Relaxed structures: Fm-3m TiC(100) on Fm-3m CaO(100)

5 cells of TiC(100) on 4 of CaO(100), with [031] along [011]; the film is strained by −0.9% and −0.9% in the plane and +0.6% along its normal. The learned potential PET-MAD placed the film on the substrate, for up to three pairs of terminations. DFT then relaxed up to 6 Å on each side of the interface, with the rest of the substrate held and the rest of the film rigid, and the same atoms of each slab alone.

The interface (30 C, 32 Ca, 32 O and 30 Ti atoms), relaxed in r2SCAN+rVV10:
124
Lattice="6.7783 0 0 0 6.7783 0 0 0 44.8" pbc="T T F"
Ca 1.696 1.692 7.175
Ca 5.085 1.692 7.175
O -0.001 3.386 7.206
O 3.389 3.386 7.206
Ca 1.696 5.081 7.175
Ca 5.085 5.081 7.175
O -0.001 6.775 7.206
O 3.389 6.775 7.206
Ca 0.001 3.388 9.541
Ca 3.39 3.388 9.541
Ca 0.001 6.777 9.541
Ca 3.39 6.777 9.541
O 1.694 1.694 9.551
O 5.083 1.694 9.551
O 1.694 5.084 9.551
O 5.083 5.084 9.551
O 0 0 11.933
O 3.389 0 11.933
Ca 1.695 1.695 11.933
Ca 5.084 1.695 11.933
O 0 3.389 11.933
O 3.389 3.389 11.933
Ca 1.695 5.084 11.933
Ca 5.084 5.084 11.933
Ca 0 0 14.329
Ca 3.389 0 14.329
O 1.695 1.695 14.329
O 5.084 1.695 14.329
Ca 0 3.389 14.329
Ca 3.389 3.389 14.329
O 1.695 5.084 14.329
O 5.084 5.084 14.329
O 0 0 16.726
O 3.389 0 16.726
Ca 1.695 1.695 16.726
Ca 5.084 1.695 16.726
O 0 3.389 16.726
O 3.389 3.389 16.726
Ca 1.695 5.084 16.726
Ca 5.084 5.084 16.726
Ca 0 0 19.122
Ca 3.389 0 19.122
O 1.695 1.695 19.122
O 5.084 1.695 19.122
Ca 0 3.389 19.122
Ca 3.389 3.389 19.122
O 1.695 5.084 19.122
O 5.084 5.084 19.122
Ca 1.694 1.691 21.512
Ca 5.081 1.691 21.499
O 0.032 3.407 21.528
O 3.366 3.419 21.526
Ca 1.693 5.08 21.453
Ca 5.081 5.08 21.512
O 0.019 6.74 21.529
O 3.353 6.753 21.527
O 5.082 1.69 23.744
O 1.698 1.688 23.776
O 5.071 5.085 23.775
Ca 3.348 0.088 23.933
Ca 0.036 3.283 23.932
Ca 3.481 3.421 23.934
Ca 6.677 6.731 23.931
O 1.68 5.062 24.434
Ti 1.67 5.044 26.435
C 2.377 0.296 26.738
C 0.955 3.002 26.736
C 3.705 4.326 26.735
C 6.411 5.748 26.739
C 5.056 1.645 26.843
Ti 0.317 0.998 26.948
Ti 3.015 2.298 26.94
Ti 5.708 3.686 26.945
Ti 4.409 6.385 26.944
Ti 2.339 0.259 29.01
C 0.321 0.962 28.99
Ti 5.055 1.647 29.045
C 3.013 2.333 28.987
Ti 0.996 3.036 29.011
C 5.741 3.69 28.988
Ti 3.668 4.365 29.009
C 1.667 5.036 29.004
Ti 6.444 5.707 29.011
C 4.371 6.382 28.988
C 2.344 0.293 31.158
Ti 0.316 0.973 31.175
C 5.055 1.647 31.155
Ti 3.018 2.321 31.174
C 0.989 3 31.157
Ti 5.73 3.685 31.174
C 3.702 4.358 31.157
Ti 1.667 5.036 31.17
C 6.409 5.714 31.157
Ti 4.382 6.387 31.174
Ti 2.344 0.292 33.335
C 0.312 0.968 33.343
Ti 5.055 1.648 33.335
C 3.023 2.324 33.343
Ti 0.988 3.003 33.335
C 5.734 3.679 33.343
Ti 3.699 4.359 33.335
C 1.667 5.035 33.343
Ti 6.411 5.715 33.335
C 4.379 6.391 33.343
C 2.344 0.29 35.505
Ti 0.31 0.969 35.487
C 5.055 1.646 35.505
Ti 3.021 2.325 35.487
C 0.988 3.001 35.505
Ti 5.732 3.681 35.487
C 3.699 4.357 35.505
Ti 1.665 5.036 35.487
C 6.411 5.713 35.505
Ti 4.377 6.392 35.487
Ti 2.344 0.29 37.585
Ti 5.055 1.646 37.585
Ti 0.988 3.002 37.585
Ti 3.699 4.357 37.585
Ti 6.411 5.713 37.585
C 0.31 0.969 37.69
C 3.022 2.324 37.69
C 5.733 3.68 37.69
C 1.666 5.036 37.69
C 4.377 6.391 37.69

The strained slab of Fm-3m TiC(100) alone (30 C and 30 Ti atoms), relaxed in r2SCAN+rVV10:
60
Lattice="6.7783 0 0 0 6.7783 0 0 0 24" pbc="T T F"
C 2.338 0.277 6.546
C 5.049 1.633 6.546
C 0.982 2.989 6.546
C 3.693 4.344 6.546
C 6.405 5.7 6.546
Ti 0.304 0.955 6.654
Ti 3.016 2.311 6.654
Ti 5.727 3.666 6.654
Ti 1.66 5.022 6.654
Ti 4.371 6.378 6.654
C 0.304 0.955 8.736
C 3.016 2.311 8.736
C 5.727 3.666 8.736
C 1.66 5.022 8.736
C 4.371 6.378 8.736
Ti 2.338 0.277 8.771
Ti 5.049 1.633 8.771
Ti 0.982 2.989 8.771
Ti 3.693 4.344 8.771
Ti 6.405 5.7 8.771
C 2.338 0.277 10.905
Ti 0.304 0.955 10.923
C 5.049 1.633 10.905
Ti 3.016 2.311 10.923
C 0.982 2.988 10.905
Ti 5.727 3.666 10.923
C 3.694 4.344 10.905
Ti 1.66 5.022 10.923
C 6.405 5.7 10.905
Ti 4.371 6.378 10.923
Ti 2.337 0.278 13.083
C 0.305 0.954 13.091
Ti 5.049 1.633 13.083
C 3.017 2.309 13.091
Ti 0.982 2.989 13.083
C 5.728 3.665 13.091
Ti 3.693 4.345 13.083
C 1.661 5.021 13.091
Ti 6.404 5.7 13.083
C 4.372 6.376 13.091
Ti 0.304 0.955 15.235
Ti 3.015 2.311 15.235
Ti 5.726 3.667 15.235
Ti 1.659 5.022 15.235
Ti 4.371 6.378 15.235
C 2.338 0.276 15.253
C 5.049 1.632 15.253
C 0.982 2.987 15.253
C 3.693 4.343 15.253
C 6.405 5.699 15.253
Ti 2.337 0.276 17.333
Ti 5.049 1.632 17.333
Ti 0.982 2.987 17.333
Ti 3.693 4.343 17.333
Ti 6.404 5.699 17.333
C 0.304 0.955 17.438
C 3.015 2.31 17.438
C 5.727 3.666 17.438
C 1.66 5.022 17.438
C 4.371 6.377 17.438
